Relaxed surfaces of SiFe3Co4 (Im-3m)

Miller indices refer to the conventional cell with roughly a = 5.7 Å. A slab's termination, or an adsorbate's site, needn't be the most stable one. Unless it was free, the lattice is the bulk crystal's, which may come from another functional.

A (211) slab (20 Co, 15 Fe and 5 Si atoms, net moment 76.3 μB), relaxed in r2SCAN:
40
Lattice="4.8897 0 0 0 7.9849 0 0 0 25.6652" pbc="T T F"
Fe 4.79 2.005 7.158
Co 2.427 1.943 7.285
Fe 3.232 3.99 8.218
Co 0.775 0.047 8.312
Co 0.796 3.93 8.341
Si 3.235 7.955 8.297
Fe 1.685 5.99 9.259
Fe 1.605 1.999 9.411
Co 4.051 2.01 9.429
Co 4.122 5.989 9.355
Si 0.008 4.019 10.548
Co 2.456 4.003 10.538
Fe 0.009 7.982 10.531
Co 2.445 7.983 10.565
Co 0.806 2.007 11.703
Fe 3.249 2.001 11.69
Co 0.831 5.996 11.674
Fe 3.271 5.992 11.657
Si 1.63 0.003 12.833
Fe 1.63 4.011 12.833
Co 4.075 4.004 12.833
Co 4.075 7.982 12.833
Fe 0.011 2.001 13.975
Co 2.454 2.007 13.962
Co 2.429 5.996 13.992
Fe 4.878 5.992 14.008
Co 0.804 4.003 15.128
Si 3.252 4.019 15.117
Co 0.815 7.983 15.1
Fe 3.251 7.982 15.134
Co 4.098 2.01 16.236
Fe 1.655 1.999 16.255
Co 4.028 5.989 16.31
Fe 1.575 5.99 16.406
Co 2.464 3.93 17.325
Co 2.485 0.047 17.353
Fe 0.028 3.99 17.447
Si 0.025 7.955 17.368
Co 0.833 1.943 18.38
Fe 3.359 2.005 18.508
